Relaxed surfaces of Ac3CsSb2Te2 (R-3m)

Miller indices refer to the conventional cell with roughly a = 4.8 Å, c = 49.9 Å. A slab's termination, or an adsorbate's site, needn't be the most stable one. Unless it was free, the lattice is the bulk crystal's, which may come from another functional.

A (0001) slab (6 Ac, 2 Cs, 4 Sb and 4 Te atoms), relaxed in r2SCAN+rVV10:
16
Lattice="4.8189 0 0 0 8.3466 0 0 0 33.1241" pbc="T T F"
Cs 0 8.337 8.542
Te 2.409 1.401 10.815
Te 0 5.554 10.819
Ac 0 2.805 12.653
Ac 2.409 6.933 12.654
Sb 0 0.005 14.613
Sb 2.409 4.168 14.618
Ac 2.409 1.391 16.562
Ac 0 5.564 16.562
Sb 0 2.777 18.511
Sb 2.409 6.961 18.507
Ac 2.409 4.196 20.47
Ac 0 8.324 20.471
Te 2.409 1.382 22.31
Te 0 5.575 22.305
Cs 0 2.792 24.582

A (0001) slab (3 Ac, 1 Cs, 2 Sb and 2 Te atoms), relaxed in r2SCAN+rVV10 with the first 3 atoms held:
8
Lattice="4.8189 0 0 -2.4095 4.1733 0 0 0 30.4901" pbc="T T F"
Ac 0 0 13.928
Sb 2.409 1.391 15.873
Ac 0 2.782 17.835
Te 0 0 8.359
Ac 2.409 1.391 9.982
Sb 0 2.782 12.119
Te 0 0 19.812
Cs 2.409 1.391 22.159

A (01-18) slab (9 Ac, 3 Cs, 6 Sb and 6 Te atoms), relaxed in r2SCAN+rVV10 with the first 8 atoms held:
24
Lattice="4.8189 0 0 0 20.1051 0 0 0 23.9301" pbc="T T F"
Te 2.409 2.469 11.666
Ac 0 0.173 11.81
Sb 2.409 17.875 11.883
Cs 0 5.432 11.965
Sb 2.409 13.095 12.047
Ac 0 15.485 11.965
Ac 0 10.691 12.12
Te 2.409 8.396 12.264
Te 0 4.676 8.123
Cs 2.409 7.714 8.299
Sb 0 0.037 8.428
Ac 2.409 2.488 8.437
Sb 0 15.425 8.571
Ac 2.409 17.821 8.59
Te 0 10.799 8.743
Ac 2.409 13.093 8.781
Ac 2.409 17.877 15.149
Te 0 0.066 15.187
Ac 2.409 13.149 15.34
Sb 0 15.545 15.359
Ac 2.409 8.377 15.493
Sb 0 10.828 15.502
Cs 2.409 3.151 15.631
Te 0 6.189 15.807

A (0 1 -1 11) slab (24 Ac, 8 Cs, 16 Sb and 16 Te atoms), relaxed in r2SCAN+rVV10 with the first 26 atoms held:
64
Lattice="9.6379 0 0 2.4095 22.683 0 0 0 28.7026" pbc="T T F"
Ac 2.409 20.898 12.229
Ac 7.228 20.898 12.229
Sb 2.409 0.601 12.526
Sb 7.228 0.601 12.526
Ac 4.819 2.976 12.811
Ac 9.638 2.976 12.811
Sb 2.409 5.35 13.096
Sb 7.228 5.35 13.096
Ac 4.819 7.736 13.393
Ac 9.638 7.736 13.393
Te 2.409 10.027 13.601
Te 7.228 10.027 13.601
Cs 4.819 12.909 14.351
Cs 9.638 12.909 14.351
Te 2.409 15.792 15.101
Te 7.228 15.792 15.101
Ac 4.819 18.083 15.31
Ac 9.638 18.083 15.31
Sb 2.409 20.469 15.606
Sb 7.228 20.469 15.606
Ac 2.409 0.16 15.892
Ac 7.228 0.16 15.892
Sb 4.819 2.534 16.177
Sb 9.638 2.534 16.177
Ac 2.409 4.921 16.473
Ac 7.228 4.921 16.473
Cs 9.639 18.948 8.173
Te 2.401 21.593 8.944
Te 7.238 21.593 8.945
Ac 2.41 1.124 9.295
Ac 7.228 1.156 9.306
Sb 4.812 3.474 9.449
Sb 9.646 3.475 9.457
Ac 2.41 5.82 9.844
Ac 7.228 5.819 9.844
Sb 4.82 8.15 10.033
Sb 9.637 8.149 10.011
Ac 2.403 10.54 10.413
Ac 7.234 10.541 10.413
Te 4.819 12.75 10.424
Te 9.638 12.783 10.422
Cs 2.463 15.643 11.219
Cs 7.176 15.642 11.22
Te 4.819 18.622 12.027
Te 9.638 18.585 11.961
Te 4.819 7.233 16.742
Te 9.638 7.197 16.676
Cs 2.356 10.176 17.483
Cs 7.281 10.177 17.483
Te 4.818 13.036 18.28
Te 9.638 13.069 18.279
Ac 2.415 15.278 18.289
Ac 7.222 15.278 18.289
Sb 4.82 17.67 18.692
Sb 9.636 17.669 18.67
Ac 2.409 19.999 18.859
Ac 7.229 19.999 18.859
Sb 4.811 22.344 19.246
Sb 9.645 22.345 19.253
Ac 4.819 1.979 19.397
Ac 9.637 2.012 19.407
Te 2.418 4.226 19.759
Te 7.219 4.226 19.757
Cs 4.818 6.871 20.53
